Relaxed structures from a DFT study of randomly placed P atoms on Si sites in CoSi2 (Fm-3m); 2.9 per 100 lattice sites, or 4% of the Si sites

They can include metastable forms, forms that only their symmetry keeps from distorting, and reference structures, such as a clean host or a free molecule. Many lattices were held, and may come from another functional. Learned potentials proposed many of the starting structures, and made any amorphous part.

A periodic cell (69 Co, 6 P and 132 Si atoms), relaxed in PBEsol with the lattice free:
207
Lattice="5.3026 -7.9763 7.9992 -10.5847 -7.962 -2.666 7.9169 -7.9496 -10.614" pbc="T T T"
Si -1.316 -14.567 -11.97
Co 0.004 -15.875 -10.597
Co -2.656 -13.254 -10.646
Co 5.256 -10.611 -10.618
Co 2.638 -13.367 -10.506
Si 1.31 -17.256 -9.296
Si -1.336 -17.241 -9.295
Si -3.98 -14.595 -9.298
Si -1.388 -14.589 -9.294
P 1.255 -14.607 -9.28
P 4.032 -14.605 -9.283
Si -1.332 -11.946 -9.299
Si 1.311 -11.909 -9.272
Si 3.95 -11.914 -9.269
Si 3.941 -9.27 -9.292
Si 6.597 -9.281 -9.294
Co -0.006 -18.558 -7.964
Co -2.662 -15.931 -7.951
Co 2.651 -15.842 -8.048
Co -5.298 -13.268 -7.964
Co 0.005 -13.302 -7.995
Co 5.261 -13.292 -7.986
Co -2.66 -10.618 -7.982
Co 2.627 -10.589 -7.951
Co 7.918 -10.599 -7.956
Co 5.277 -7.955 -7.961
Si 1.334 -17.219 -6.657
Si -1.331 -11.946 -6.657
Si -1.341 -9.275 -6.652
Si 1.291 -19.89 -6.615
Si 3.931 -19.91 -6.614
Si -1.333 -17.248 -6.619
Si 3.953 -17.224 -6.65
Si -3.982 -14.594 -6.629
Si -1.329 -14.601 -6.636
Si 1.322 -14.586 -6.618
Si 3.961 -14.592 -6.606
Si 6.596 -14.592 -6.624
Si -6.623 -11.936 -6.636
Si -3.969 -11.947 -6.637
Si 1.31 -11.946 -6.645
Si 3.956 -11.932 -6.633
Si 6.593 -11.947 -6.636
Si 9.24 -11.926 -6.626
Si -3.982 -9.287 -6.648
Si 1.291 -9.253 -6.642
Si 3.963 -9.285 -6.62
Si 6.592 -9.281 -6.622
Si 3.954 -6.618 -6.637
Co 2.638 -23.868 -5.277
Co 2.64 -18.547 -5.312
Co 0.008 -15.909 -5.305
Co 5.271 -15.92 -5.294
Co -2.642 -13.269 -5.307
Co 2.639 -13.265 -5.299
Co 7.916 -13.264 -5.299
Co -5.292 -10.614 -5.309
Co -0.019 -10.605 -5.328
Co 5.283 -10.621 -5.286
Co -2.666 -7.937 -5.325
Co 2.634 -7.95 -5.306
Si 1.355 -19.899 -3.976
Si 3.969 -19.888 -3.974
Si 6.59 -17.253 -3.961
Si 9.229 -17.281 -3.957
Si -1.317 -17.22 -3.975
Si 1.309 -17.248 -3.964
Si -3.969 -14.603 -3.982
Si -1.317 -14.575 -3.966
Si 1.325 -14.595 -3.959
Si 3.948 -14.596 -3.952
Si 6.596 -14.596 -3.958
Si 9.236 -14.585 -3.952
Si -6.617 -11.945 -3.979
Si -3.971 -11.938 -3.978
Si -1.323 -11.937 -3.981
Si 1.302 -11.928 -4.019
Si 3.958 -11.945 -3.964
Si 9.251 -11.94 -3.999
Si -9.265 -9.287 -3.989
Si -6.62 -9.288 -3.987
Si -3.96 -9.294 -3.987
Si -1.34 -9.272 -3.992
Si 1.311 -9.29 -3.984
Si 3.943 -9.293 -3.964
Si -3.98 -6.618 -3.988
Si -1.319 -6.638 -3.982
Si 1.306 -6.626 -3.977
Si 3.968 -6.642 -3.969
Si 1.32 -3.982 -3.981
Si 6.629 -19.952 -3.873
Si 3.966 -17.252 -3.948
Si 11.868 -14.594 -3.932
Si 6.603 -11.942 -3.95
Si 6.623 -9.316 -3.948
Co -0.039 -18.617 -2.675
Co -5.295 -13.274 -2.654
Co -7.939 -10.605 -2.65
Co -5.282 -7.964 -2.661
Co 5.293 -18.585 -2.613
Co -2.641 -15.917 -2.645
Co 2.627 -15.927 -2.619
Co 7.918 -15.931 -2.637
Co 5.266 -13.266 -2.62
Co 0.025 -13.237 -2.624
Co 10.533 -13.229 -2.592
Co 7.971 -10.654 -2.593
Co -2.64 -10.61 -2.642
Co 2.602 -10.642 -2.627
Co -0.006 -7.969 -2.639
Co 5.289 -7.979 -2.64
Co -2.643 -5.322 -2.631
Co 2.641 -5.306 -2.649
P 1.317 -11.943 -1.376
Si -6.605 -6.631 -1.357
Si 1.31 -19.914 -1.313
Si -1.331 -17.259 -1.318
Si 1.305 -17.285 -1.316
Si 3.959 -17.244 -1.295
Si 6.602 -17.239 -1.284
Si -3.986 -14.609 -1.319
Si -1.317 -14.6 -1.316
Si 1.302 -14.616 -1.296
Si 3.923 -14.568 -1.281
Si 6.608 -14.582 -1.303
Si 9.253 -14.636 -1.301
Si 11.884 -14.586 -1.293
Si -3.971 -11.954 -1.327
Si -6.621 -11.942 -1.326
Si -1.356 -11.95 -1.317
Si 3.965 -11.929 -1.295
Si 6.588 -11.949 -1.301
P 9.254 -11.938 -1.298
Si -9.257 -9.266 -1.324
Si -6.605 -9.292 -1.32
Si -3.965 -9.287 -1.314
Si -1.3 -9.315 -1.297
Si 1.32 -9.264 -1.309
Si 3.963 -9.303 -1.315
Si 6.619 -9.288 -1.305
Si -3.951 -6.668 -1.325
Si -1.319 -6.642 -1.307
Si 1.328 -6.634 -1.319
Si 3.967 -6.634 -1.321
Si -3.992 -4.018 -1.291
Si -1.315 -3.983 -1.32
Si 1.322 -3.967 -1.321
Co -0.011 -15.941 0.021
Co 5.269 -15.886 0.029
Co -2.662 -13.289 0.008
Co 2.535 -13.173 0.034
Co 7.976 -13.237 -0.005
Co 0.081 -10.704 0.014
Co -5.282 -10.63 0.01
Co 5.295 -10.612 0.026
Co 2.653 -7.961 0.013
Co 0.011 -5.306 0.009
Co -2.627 -7.976 0.053
Si -3.977 -14.62 1.349
Si -1.328 -14.595 1.35
Si 3.928 -14.561 1.343
Si 6.634 -14.587 1.346
Si -6.609 -11.962 1.338
Si -1.345 -11.968 1.303
Si -3.941 -9.348 1.344
Si -1.289 -9.33 1.343
Si 1.342 -9.283 1.34
Si -1.265 -6.648 1.343
Si 1.334 -6.632 1.344
Si 3.976 -6.643 1.349
Si -1.323 -3.977 1.329
Si 1.333 -3.981 1.341
Si -1.317 -17.272 1.358
Si 1.297 -14.614 1.356
Si -3.98 -11.967 1.351
Si 9.269 -11.954 1.394
P 1.3 -11.938 1.423
Si 3.995 -11.945 1.351
Si 6.625 -11.941 1.351
Si 3.957 -9.298 1.355
Si 6.623 -9.292 1.357
Co -2.637 -15.933 2.679
Co -5.304 -13.288 2.686
Co 5.296 -13.275 2.674
Co -0.008 -13.213 2.696
Co -2.605 -10.665 2.698
Co 2.618 -10.66 2.667
Co 7.941 -10.622 2.692
Co 0.017 -7.985 2.675
Co 5.281 -7.98 2.684
Co 2.651 -5.314 2.676
Si -3.957 -14.595 4.006
Si -1.298 -14.635 3.993
Si 3.973 -11.959 4.021
P -1.32 -11.945 3.998
Si -1.307 -9.289 4.014
Si 1.311 -9.321 4.022
Si 3.958 -9.316 4.008
Si 6.613 -9.292 4.016
Si 3.959 -6.652 4.014
Si 1.332 -6.65 4.004
Si 1.365 -11.972 4.061
Co -2.58 -13.243 5.299
Co -0.035 -10.696 5.332
Co 5.295 -10.624 5.342
Co 2.633 -7.986 5.344
Si 3.972 -9.295 6.677

A periodic cell (69 Co, 6 P and 132 Si atoms), relaxed in PBEsol with the lattice free:
207
Lattice="7.9859 7.9796 -5.3119 -10.6251 7.9617 -2.6485 -0.0044 7.9525 13.2326" pbc="T T T"
Si -3.954 14.616 -6.65
Si -1.291 14.6 -6.62
Co 0.013 10.634 -5.314
Co -2.63 13.284 -5.321
Si 3.986 6.642 -3.979
Si -3.984 9.307 -3.976
Si -1.311 9.3 -3.985
Si 1.346 9.309 -3.985
Si 4.002 9.309 -3.986
Si 6.675 9.288 -4
P -6.642 11.956 -3.982
Si -3.934 11.954 -3.99
Si -1.309 11.955 -3.983
Si 1.347 11.961 -3.981
Si 4.013 11.988 -3.963
Si -3.976 14.594 -3.992
Si -1.309 14.619 -3.989
Si 1.34 14.615 -3.986
Co -5.3 7.972 -2.65
Co 0.025 7.969 -2.662
Co 5.335 7.971 -2.675
Co -2.638 10.624 -2.658
Co 2.682 10.639 -2.658
Co -7.936 10.666 -2.703
Co -5.339 13.238 -2.703
Co 0.009 13.287 -2.66
Co -2.653 15.93 -2.667
Co 2.688 5.275 -2.623
Si 1.275 3.982 -1.35
Si -9.275 9.306 -1.351
Si -3.994 14.59 -1.359
Si -3.989 3.987 -1.331
Si -1.339 3.976 -1.335
Si -6.636 6.634 -1.338
Si -3.976 6.637 -1.336
Si -1.32 6.647 -1.348
Si 1.335 6.633 -1.331
Si 3.995 6.675 -1.344
Si -6.64 9.306 -1.339
Si -3.972 9.302 -1.332
Si -1.31 9.296 -1.338
Si 1.347 9.305 -1.339
Si 4.001 9.293 -1.337
Si 6.661 9.298 -1.348
Si -6.632 11.945 -1.304
Si -3.988 11.944 -1.342
Si 4.011 11.935 -1.331
Si -1.316 11.955 -1.334
Si 1.339 11.957 -1.335
Si -1.331 14.612 -1.333
Si 1.297 14.618 -1.334
Si -3.965 17.261 -1.328
Si -1.322 17.267 -1.342
Co -2.658 2.669 0.016
Co -5.308 5.316 0.002
Co -0.014 5.308 -0.008
Co -7.958 7.968 -0.014
Co -2.646 7.972 -0.015
Co 2.661 7.968 -0.009
Co -5.309 10.615 0.002
Co 0.017 10.626 -0.009
Co 5.334 10.621 -0.01
Co -7.958 13.272 -0.008
Co -2.662 13.277 -0.022
Co 2.69 13.31 -0.044
Co -5.302 15.923 -0.021
Co 0.002 15.95 -0.003
Co -2.633 18.604 -0.003
Si -1.345 4.009 1.345
Si 1.335 3.986 1.309
Si -3.975 6.646 1.294
Si -1.332 6.64 1.292
Si 1.333 6.635 1.311
Si 3.993 6.631 1.305
Si -9.303 9.282 1.317
Si -6.629 9.281 1.331
Si -3.986 9.283 1.322
Si -1.314 9.295 1.311
Si 1.326 9.282 1.321
Si 3.998 9.296 1.31
Si -9.295 11.945 1.314
Si -6.638 11.944 1.328
Si -3.982 11.955 1.313
Si -1.325 11.954 1.304
Si 1.35 11.964 1.3
Si 3.995 11.954 1.309
Si 6.665 11.958 1.306
Si -6.625 14.606 1.318
Si -3.976 14.605 1.318
Si -1.33 14.608 1.308
Si 1.333 14.605 1.304
Si 4.013 14.596 1.326
Si -3.971 17.256 1.308
Si -1.31 17.278 1.332
Si 1.342 17.272 1.313
Si -1.306 19.928 1.321
Co 0.004 2.656 2.627
Co -7.973 10.611 2.643
Co -2.653 10.628 2.629
Co 2.663 10.621 2.627
Co -5.306 13.279 2.647
Co 0.007 13.279 2.626
Co 5.334 13.272 2.648
Co -2.646 15.936 2.645
Co 2.678 15.924 2.617
Co -5.297 18.581 2.637
Co -2.657 5.395 2.732
Co -5.296 7.931 2.676
Co -0.013 7.933 2.663
Co 0.045 18.624 2.671
Co -2.613 21.281 2.674
Si -1.33 9.312 3.94
Si -1.329 3.949 3.971
P -4.058 6.624 3.966
P -1.256 6.631 3.953
Si 1.374 6.637 3.964
Si -6.648 9.283 3.972
Si -3.973 9.311 3.952
Si 1.339 9.292 3.954
Si 3.994 9.292 3.959
Si -9.312 11.947 3.953
Si -6.634 11.94 3.963
Si -3.98 11.95 3.967
Si 1.334 11.947 3.956
Si 3.995 11.942 3.957
Si -1.324 11.959 3.957
Si 6.668 11.955 3.981
Si -6.638 14.599 3.97
Si -3.978 14.605 3.978
Si -1.329 14.591 3.968
Si 1.339 14.598 3.951
Si 4 14.608 3.964
Si 6.655 14.584 3.972
Si -3.991 17.241 3.976
Si 1.332 17.217 3.951
Si -6.625 17.251 3.966
Si -1.32 17.26 3.966
Si -3.98 19.917 3.959
Si -1.361 19.874 3.967
Co -2.653 7.859 5.184
Co 5.344 15.992 5.242
Co 2.621 18.636 5.235
Co 0.017 21.237 5.206
Co -0.021 5.339 5.262
Co 2.661 7.973 5.295
Co -5.296 10.598 5.29
Co -0.001 10.612 5.274
Co -7.983 13.272 5.278
Co -2.655 13.261 5.308
Co 2.67 13.278 5.277
Co -5.321 15.916 5.319
Co 0.006 15.923 5.283
Co -2.671 18.576 5.297
Si -1.341 9.25 6.534
Si -1.339 6.623 6.642
Si 1.313 6.652 6.611
Si -3.961 9.243 6.586
Si 1.32 9.288 6.615
Si -6.645 11.929 6.574
Si -3.967 11.912 6.629
Si -1.317 11.931 6.616
Si 1.339 11.94 6.599
Si 3.984 11.941 6.601
Si -9.316 14.596 6.578
Si -6.644 14.572 6.627
Si -3.998 14.571 6.634
Si -1.322 14.601 6.615
Si 1.336 14.599 6.606
Si 3.998 14.626 6.585
Si 6.61 14.625 6.597
Si -6.652 17.237 6.638
Si -1.329 17.247 6.612
Si -4.002 17.267 6.632
Si 1.339 17.265 6.594
Si 3.979 17.289 6.587
Si -3.998 19.911 6.613
Si -1.311 19.913 6.586
Si 1.327 19.93 6.621
Co -2.609 10.542 7.943
Co 2.662 10.605 7.938
Co 0.018 13.27 7.934
Co 5.314 13.288 7.916
Co -2.668 15.925 7.937
Co 2.672 15.938 7.918
Co -0.051 7.992 7.96
Co -5.336 13.204 7.972
Co -8.006 15.87 7.973
Co -5.358 18.614 7.972
Si -3.934 11.91 9.249
Si 3.99 11.95 9.216
Si -1.321 11.963 9.24
Si -1.32 14.603 9.25
Si -4.032 9.294 9.257
P -1.333 9.275 9.26
Si 1.358 9.27 9.258
P -6.654 11.943 9.261
Si 1.329 11.931 9.259
P -9.285 14.575 9.265
Si -6.602 14.605 9.262
Si -3.982 14.584 9.253
Si 1.359 14.591 9.257
Si -6.647 17.216 9.255
Co -0.045 10.57 10.539
Co -10.571 15.88 10.542
Co -2.652 13.263 10.572
Si -1.329 9.284 11.949
Si 1.326 9.324 11.895

A periodic cell (69 Co, 6 P and 132 Si atoms), relaxed in PBEsol with the lattice free:
207
Lattice="10.6279 -2.6742 7.9499 2.6435 13.2753 -0.0139 -5.3254 2.649 13.2569" pbc="T T T"
Si 1.33 1.326 1.33
Si 1.312 3.975 1.31
Si 1.309 6.614 1.302
Si 1.31 9.284 1.318
Si 3.977 11.943 1.312
Co 2.65 5.297 2.633
Co 2.65 10.614 2.637
Co 2.654 0.006 2.663
Co -0.007 2.651 2.658
Si -1.329 1.316 3.983
Si 1.324 1.327 3.989
Si 3.971 1.343 3.993
Si 1.327 3.977 3.953
Si 3.977 3.969 3.972
Si 1.325 6.614 3.975
Si 3.99 6.624 3.957
Si 6.646 6.629 3.953
Si 1.328 9.282 3.964
Si 3.981 9.279 3.955
Si 6.636 9.283 3.964
Si 1.318 11.94 3.963
Si 3.974 11.941 3.966
Si 6.628 11.941 3.954
Co 5.311 0.002 5.293
Co 2.622 2.683 5.349
Co 0.026 5.272 5.345
Co 5.331 5.291 5.28
Co 2.657 7.956 5.285
Co 7.958 7.963 5.3
Co -0.007 10.616 5.294
Co 5.303 10.609 5.286
Co 2.647 13.261 5.299
Si 6.632 -1.333 6.632
Si -1.33 1.328 6.624
Si 1.344 1.272 6.644
Si 3.98 1.326 6.637
Si 6.61 1.327 6.632
P 9.292 1.31 6.623
Si -1.371 3.975 6.631
P 1.328 3.981 6.628
Si 4.023 3.981 6.623
Si 6.656 3.961 6.616
Si 9.29 4.002 6.63
Si -1.347 6.632 6.619
Si 3.98 6.616 6.598
Si 6.637 6.625 6.614
Si 9.28 6.63 6.625
Si 1.326 6.666 6.624
Si 1.32 9.285 6.614
Si 3.971 9.284 6.618
Si 6.629 9.289 6.625
Si 9.268 9.295 6.64
Si 1.308 11.947 6.628
Si 3.975 11.925 6.623
Si 6.635 11.939 6.584
Co 8.009 0.023 7.913
Co 10.579 2.597 7.913
Co 0.038 2.679 7.909
Co 2.628 5.272 7.914
Co 5.297 7.946 7.935
Co -0.015 7.964 7.947
Co -0.023 13.295 7.942
Co 2.693 -0.05 7.987
Co 5.317 2.672 7.972
Co 7.952 5.297 7.963
Co 10.601 7.954 7.957
Co 2.634 10.609 7.95
Co 7.925 10.645 7.985
Si 3.967 6.618 9.238
Si 6.698 -1.33 9.261
Si 9.305 -1.347 9.27
Si -1.321 1.35 9.265
Si 1.332 1.326 9.267
Si 6.64 1.306 9.269
Si 9.288 1.313 9.318
Si 3.983 1.351 9.27
Si 9.279 3.944 9.275
Si -1.334 3.979 9.259
Si 1.32 3.982 9.3
Si 3.986 4.005 9.294
Si 6.623 3.993 9.318
Si -1.347 6.642 9.276
Si 1.317 6.627 9.265
Si 6.614 6.616 9.258
Si 9.293 6.61 9.285
Si 6.632 9.243 9.275
Si -1.349 9.293 9.267
Si 1.321 9.277 9.283
Si 3.976 9.285 9.269
Si 9.262 9.269 9.284
Si 11.95 9.271 9.266
Si -1.348 11.949 9.266
Si 3.932 11.949 9.268
P 6.624 11.935 9.256
Si 1.301 11.955 9.268
Co 5.283 -0.058 10.547
Co 7.944 2.629 10.629
Co -2.677 2.667 10.583
Co 2.654 2.657 10.6
Co -0.019 5.307 10.593
Co 10.625 5.26 10.595
Co 2.669 7.929 10.613
Co 7.94 7.907 10.631
Co -2.671 7.971 10.602
Co -0.014 10.614 10.594
Co 10.618 10.597 10.584
Co 5.336 10.665 10.551
Co 2.641 13.293 10.589
Co 5.287 5.372 10.695
Si -1.35 1.333 11.92
Si 1.326 1.331 11.937
Si 3.976 1.293 11.879
Si 6.607 1.276 11.922
Si 9.294 1.299 11.945
Si 3.975 3.94 11.943
Si 6.598 3.917 11.95
Si 9.307 3.937 11.942
Si -4.004 3.981 11.928
Si -1.346 3.98 11.923
Si 1.31 3.98 11.927
Si -1.346 6.635 11.926
Si 1.278 6.637 11.921
P 3.902 6.625 11.917
P 6.698 6.602 11.923
Si 9.33 6.599 11.92
Si -1.343 9.293 11.926
Si 1.318 9.284 11.917
Si 3.998 9.321 11.887
Si 6.621 9.305 11.897
Si 9.291 9.269 11.919
Si -1.358 11.942 11.913
Si 1.32 11.948 11.913
Si 6.629 11.948 11.949
Si 9.272 11.915 11.901
Si 3.986 11.969 11.915
Si -1.346 14.601 11.909
Co 5.306 7.864 13.135
Co 7.951 -0.035 13.246
Co -0.018 2.657 13.249
Co 2.657 5.334 13.219
Co 7.942 5.292 13.218
Co -2.689 10.61 13.244
Co 2.669 10.612 13.225
Co 7.948 10.591 13.242
Co -0.02 13.266 13.236
Co -2.674 15.916 13.242
Co 5.258 2.577 13.285
Co -2.665 5.301 13.257
Co -0.014 7.964 13.253
Co 5.327 13.301 13.279
Si 3.984 9.244 14.53
Si 6.609 9.238 14.538
Si 1.276 1.316 14.574
P 3.968 1.307 14.586
Si 6.65 1.297 14.58
Si -1.342 3.975 14.586
Si 1.33 3.979 14.569
Si 3.968 3.999 14.559
Si 6.621 3.953 14.568
Si -1.331 6.623 14.583
Si 1.312 6.627 14.575
Si 3.985 6.626 14.586
Si 6.627 6.608 14.579
Si 9.284 6.612 14.565
Si -1.352 9.284 14.57
Si 1.332 9.286 14.566
Si 9.287 9.272 14.569
Si -1.348 11.936 14.564
Si 1.314 11.929 14.552
Si 3.974 11.94 14.567
Si 6.617 11.894 14.573
Si 9.259 11.934 14.572
Si 1.296 14.6 14.568
Co 5.252 0.023 15.882
Co 2.678 2.607 15.857
Co 7.946 2.64 15.907
Co 0.002 5.291 15.914
Co 5.306 5.294 15.897
Co 2.659 7.944 15.894
Co 7.95 7.944 15.883
Co -0.01 10.608 15.885
Co 5.287 10.573 15.874
Co 2.63 13.258 15.888
Si 1.318 1.315 17.224
Si 6.601 1.328 17.237
Si 1.339 3.95 17.22
Si 3.976 3.956 17.189
Si 6.619 3.965 17.236
Si 1.346 6.604 17.238
Si 3.975 6.612 17.236
Si 6.627 6.624 17.231
Si 3.964 9.279 17.23
Si 6.619 9.267 17.215
Si 3.96 11.919 17.209
Si 6.601 11.927 17.213
Si 9.251 11.945 17.2
Si 3.957 1.314 17.271
Co 7.942 10.605 18.535
Co 5.262 2.671 18.597
Co 2.688 5.246 18.583
Co 5.293 7.955 18.556
Co 5.269 13.25 18.552
Si 3.973 1.269 19.89
Si 6.66 3.962 19.881
Si 6.61 6.607 19.877
Si 6.617 9.282 19.88
Si 6.607 11.915 19.872
